Relaxed crystal structures

YCd (Pm-3m), relaxed in PBE:
{"group": "Pm-3m", "cell": {"a": 3.752}, "sites": [["Y", "1a", 0, 0, 0], ["Cd", "1b", 0.5, 0.5, 0.5]]}

LaCd (Pm-3m), relaxed in PBE:
{"group": "Pm-3m", "cell": {"a": 3.942}, "sites": [["La", "1a", 0, 0, 0], ["Cd", "1b", 0.5, 0.5, 0.5]]}

BaAu (Cmcm), relaxed in PBE:
{"group": "Cmcm", "cell": {"a": 4.492, "b": 12.254, "c": 5.004}, "sites": [["Ba", "4c", 0, 0.1348, 0.25], ["Au", "4c", 0, 0.42, 0.25]]}
